Relaxed crystal structures

NaLiTe (Pnma), relaxed in r2SCAN+rVV10:
{"group": "Pnma", "cell": {"a": 7.642, "b": 4.566, "c": 8.285}, "sites": [["Na", "4c", 0.0151, 0.25, 0.6858], ["Li", "4c", 0.1429, 0.25, 0.0713], ["Te", "4c", 0.2738, 0.25, 0.3924]]}

LiCuTe (F-43m), relaxed in r2SCAN+rVV10:
{"group": "F-43m", "cell": {"a": 6.182}, "sites": [["Li", "4a", 0, 0, 0], ["Cu", "4b", 0.5, 0.5, 0.5], ["Te", "4c", 0.25, 0.25, 0.25]]}

LiAgTe (F-43m), relaxed in r2SCAN+rVV10:
{"group": "F-43m", "cell": {"a": 6.561}, "sites": [["Li", "4a", 0, 0, 0], ["Ag", "4b", 0.5, 0.5, 0.5], ["Te", "4c", 0.25, 0.25, 0.25]]}

LiCuTe (P63mc), relaxed in r2SCAN+rVV10:
{"group": "P6_3mc", "cell": {"a": 4.293, "c": 6.961}, "sites": [["Li", "2a", 0, 0, 0.47], ["Cu", "2b", "1/3", "2/3", 0.624], ["Te", "2b", "1/3", "2/3", 0.2449]]}

LiCaAs (Pnma), relaxed in r2SCAN+rVV10:
{"group": "Pnma", "cell": {"a": 7.2, "b": 4.297, "c": 7.84}, "sites": [["Ca", "4c", 0.0135, 0.25, 0.6983], ["Li", "4c", 0.1485, 0.25, 0.0693], ["As", "4c", 0.2689, 0.25, 0.3981]]}

NaLiTe (P63mc), relaxed in r2SCAN+rVV10:
{"group": "P6_3mc", "cell": {"a": 4.711, "c": 7.4}, "sites": [["Na", "2a", 0, 0, 0.48], ["Li", "2b", "1/3", "2/3", 0.6747], ["Te", "2b", "1/3", "2/3", 0.2598]]}

NaLiTe (P63/mmc), relaxed in r2SCAN+rVV10:
{"group": "P6_3/mmc", "cell": {"a": 4.689, "c": 7.658}, "sites": [["Na", "2a", 0, 0, 0], ["Li", "2d", "1/3", "2/3", 0.75], ["Te", "2c", "1/3", "2/3", 0.25]]}
